Relaxed surfaces of Sr5Ba4B6N12 (P-43m)

Miller indices refer to the conventional cell with roughly a = 7.8 Å. A slab's termination, or an adsorbate's site, needn't be the most stable one. Unless it was free, the lattice is the bulk crystal's, which may come from another functional.

A (100) slab (12 B, 8 Ba, 24 N and 10 Sr atoms), relaxed in r2SCAN with the first 23 atoms held:
54
Lattice="7.8194 0 0 0 7.8194 0 0 0 31.3593" pbc="T T F"
N 0 0 12.482
B 0 0 13.827
B 3.91 0 13.827
N 3.91 1.34 13.827
B 0 3.91 13.827
N 1.34 3.91 13.827
N 6.48 3.91 13.827
N 3.91 6.48 13.827
N 0 0 15.171
Sr 2.096 2.096 15.64
Sr 5.723 5.723 15.64
Ba 5.802 2.017 15.719
Ba 2.017 5.802 15.719
N 3.91 3.91 16.396
Sr 0 0 17.736
N 2.566 0 17.736
B 3.91 0 17.736
N 5.254 0 17.736
N 0 2.566 17.736
B 0 3.91 17.736
B 3.91 3.91 17.736
N 0 5.254 17.736
N 3.91 3.91 19.076
Ba 5.633 2.186 8.221
Ba 2.186 5.633 8.221
N 3.91 3.91 8.572
B 3.91 3.91 9.917
B 3.91 0 10.009
N 5.218 0.317 10.03
N 7.502 2.602 10.03
B 0 3.91 10.009
N 0.317 5.218 10.03
N 2.602 7.502 10.03
Sr 0 0 10.068
N 3.91 3.91 11.247
Ba 2.058 2.058 11.923
Ba 5.761 5.761 11.923
Sr 5.739 2.08 12.103
Sr 2.08 5.739 12.103
Ba 2.039 2.039 19.605
Ba 5.781 5.781 19.605
N 0 0 20.307
Sr 5.708 2.112 20.361
Sr 2.112 5.708 20.361
B 0 0 21.652
B 3.91 0 21.725
N 3.68 1.316 21.692
N 1.316 3.68 21.692
B 0 3.91 21.725
N 6.503 4.14 21.692
N 4.14 6.503 21.692
N 0 0 22.993
Sr 1.777 1.777 23.13
Sr 6.042 6.042 23.13

A (211) slab (24 B, 16 Ba, 48 N and 20 Sr atoms), relaxed in r2SCAN with the first 54 atoms held:
108
Lattice="11.0582 0 0 0 13.5435 0 0 0 29.6664" pbc="T T F"
N 3.712 0.773 12.141
N 7.346 0.773 12.141
N 3.715 7.548 12.14
N 7.343 7.548 12.14
N 0 3.033 12.19
N 0 9.803 12.186
Ba 2.852 3.35 12.638
Ba 8.206 3.35 12.638
B 2.765 0 12.688
B 8.294 0 12.688
B 2.765 6.772 12.688
B 8.294 6.772 12.688
Sr 2.565 10.239 12.804
Sr 8.494 10.239 12.804
N 5.529 3.741 13.191
N 1.814 5.996 13.237
N 9.244 5.996 13.237
N 5.529 10.51 13.187
N 1.817 12.77 13.235
N 9.241 12.77 13.235
Sr 5.529 1.21 14.053
Sr 0 0.884 14.284
Sr 0 4.515 14.284
B 5.529 4.515 14.284
Ba 0 8.008 14.284
B 5.529 11.286 14.284
Ba 5.529 7.865 14.386
N 1.814 3.033 15.332
N 9.244 3.033 15.332
N 1.817 9.803 15.334
N 9.241 9.803 15.334
N 5.529 5.288 15.378
N 5.529 12.062 15.382
Ba 2.677 12.379 15.83
Ba 8.381 12.379 15.83
B 2.765 2.257 15.881
B 8.294 2.257 15.881
B 2.765 9.029 15.881
B 8.294 9.029 15.881
Sr 2.965 5.725 15.996
Sr 8.094 5.725 15.996
N 3.715 1.481 16.429
N 7.343 1.481 16.429
N 0 5.996 16.379
N 3.712 8.256 16.428
N 7.346 8.256 16.428
N 0 12.77 16.383
Sr 0 10.239 17.246
B 0 0 17.477
Sr 5.529 0 17.477
Ba 5.529 3.493 17.477
B 0 6.772 17.477
Sr 5.529 9.913 17.477
Ba 0 3.35 17.578
Ba 0 4.033 7.931
Sr 0 13.227 8.026
N 1.718 5.408 9.187
N 9.34 5.408 9.187
N 2.013 12.468 9.186
N 9.045 12.468 9.186
Ba 2.43 7.979 9.506
Ba 8.629 7.979 9.506
B 2.684 4.547 9.562
B 8.375 4.547 9.562
B 2.773 11.471 9.686
B 8.285 11.471 9.686
Sr 2.702 1.296 9.832
Sr 8.356 1.296 9.832
N 0 1.716 9.814
N 3.582 3.668 10.012
N 7.476 3.668 10.012
N 0 8.076 10.159
N 3.514 10.518 10.286
N 7.544 10.518 10.286
B 0 2.378 11.012
Sr 5.529 4.931 10.961
Sr 0 5.693 11.154
B 0 8.969 11.159
Sr 5.529 9.067 11.191
Ba 5.529 12.411 11.156
Ba 0 12.271 11.306
N 2.298 10.515 18.309
N 8.76 10.515 18.309
N 3.624 5.359 18.411
N 7.435 5.359 18.411
N 0 0.857 18.508
N 0 7.376 18.682
B 2.989 11.55 18.755
B 8.07 11.55 18.755
B 2.708 4.593 19.027
B 8.351 4.593 19.027
Ba 2.747 8.137 19.038
Ba 8.311 8.137 19.038
N 3.746 12.636 18.987
N 7.312 12.636 18.987
Sr 2.546 1.308 19.154
Sr 8.512 1.308 19.154
N 5.529 1.639 19.543
N 5.529 8.38 19.541
N 1.747 3.834 19.57
N 9.311 3.834 19.57
Sr 5.529 5.867 20.03
B 5.529 2.662 20.43
Sr 0 5.313 20.351
B 5.529 9.268 20.57
Ba 5.529 12.606 20.956
N 5.529 3.756 21.175
N 5.529 10.171 21.536

A (321) slab (30 B, 20 Ba, 60 N and 25 Sr atoms), relaxed in r2SCAN with the first 55 atoms held:
135
Lattice="13.5435 0 0 4.5145 16.8917 0 0 0 27.686" pbc="T T F"
Sr 14.754 13.447 11.545
N 0.773 2.843 12.081
N 7.548 2.847 12.08
N 10.51 14.102 12.112
N 17.285 14.099 12.11
Sr 5.725 10.299 12.212
B 6.772 1.81 12.439
B 13.544 1.81 12.439
Ba 3.35 1.906 12.406
B 9.029 10.256 12.439
B 15.801 10.256 12.439
Sr 10.239 1.592 12.514
Ba 12.379 10.237 12.538
N 5.996 0.773 12.798
N 12.77 0.776 12.797
N 7.548 6.41 12.765
N 14.317 6.412 12.768
Ba 3.35 7.163 13.417
N 3.741 4.43 13.454
N 10.51 4.43 13.451
B 6.772 7.239 13.484
B 13.544 7.239 13.484
N 3.033 10.048 13.517
N 9.803 10.049 13.513
Sr 5.398 15.685 13.484
Sr 9.029 15.685 13.484
Ba 12.522 15.685 13.484
Sr 10.239 7.414 13.635
N 5.996 8.069 14.202
N 12.77 8.066 14.2
N 7.548 13.706 14.169
N 14.317 13.702 14.171
Sr 1.21 4.267 14.302
B 4.515 4.223 14.529
B 11.286 4.223 14.529
B 6.772 12.669 14.529
B 13.544 12.669 14.529
Ba 16.894 12.765 14.496
Ba 7.865 4.204 14.628
Sr 10.239 12.451 14.604
N 3.033 0.377 14.855
N 9.803 0.38 14.857
N 5.996 11.632 14.888
N 12.77 11.635 14.887
Ba 12.379 1.13 15.507
N 10.51 15.289 15.541
N 17.285 15.289 15.544
B 2.257 1.207 15.574
B 9.029 1.207 15.574
N 5.288 4.016 15.603
N 12.062 4.016 15.606
Sr 4.515 9.652 15.574
Ba 8.008 9.652 15.574
Sr 14.427 9.652 15.574
Sr 5.725 1.381 15.725
Ba 12.76 14.173 7.72
N 10.765 12.592 7.826
B 9.659 13.258 8.208
N 3.774 13.884 8.153
Sr 6.147 14.409 8.282
B 16.072 13.499 8.375
N 14.921 12.9 8.769
N 8.586 13.82 8.798
N 5.385 1.383 9.055
N 12.466 2.069 9.174
Ba 3.829 11.136 9.245
Ba 7.871 1.795 9.376
Sr 1.322 2.125 9.394
B 4.482 2.272 9.45
Sr 13.53 11.016 9.357
N 12.357 16.05 9.373
N 5.922 16.524 9.475
B 11.313 2.531 9.628
Sr 10.271 11.026 9.643
N 3.572 3.132 9.966
N 12.118 8.971 9.976
Sr 9.838 15.976 9.978
Ba 16.799 16.295 10.118
N 5.337 8.934 10.162
N 10.264 3.065 10.289
B 4.396 7.991 10.337
B 13.303 16.02 10.327
B 11.299 7.97 10.406
Ba 7.84 8.003 10.462
B 6.683 16.283 10.543
N 3.462 7.062 10.6
Sr 14.668 7.847 10.714
N 5.352 12.384 10.818
N 10.481 7.036 10.924
N 12.164 12.383 10.868
Sr 4.688 4.905 11.075
Ba 12.444 4.621 11.311
N 8.29 10.408 11.32
N 15.079 10.398 11.291
N 14.229 16.081 11.29
Ba 7.836 13.22 11.37
B 4.543 13.272 11.44
Sr 9.037 4.787 11.469
B 11.344 13.269 11.474
N 7.445 16.024 11.611
N 9.5 7.349 16.016
N 3.108 7.436 16.117
N 8.18 2.03 16.231
N 1.558 2.162 16.244
Sr 14.677 15.011 16.368
B 2.259 6.488 16.504
B 11.433 15.087 16.506
B 8.727 6.409 16.567
Sr 5.742 6.704 16.559
N 16.181 11.031 16.563
B 4.501 14.801 16.564
Ba 8.039 14.936 16.638
N 1.475 5.423 16.829
Ba 11.997 6.747 16.77
N 8.976 12.404 16.892
N 7.903 5.517 17.118
B 15.508 11.962 17.232
Ba 3.313 3.776 17.355
Sr 6.523 12.092 17.422
N 12.387 14.823 17.38
B 9.57 11.344 17.488
N 5.25 14.202 17.514
Sr 13.385 3.694 17.644
N 6.396 8.886 17.599
N 10.199 10.265 17.93
Ba 12.37 12.37 17.879
Sr 9.255 3.625 17.952
N 14.971 12.945 17.965
B 5.807 9.729 18.489
Sr 9.094 8.232 18.706
N 11.451 4.032 18.99
N 10.851 6.629 19.111
N 5.329 10.786 19.142
B 11.168 5.334 19.201
Ba 3.703 12.728 19.286
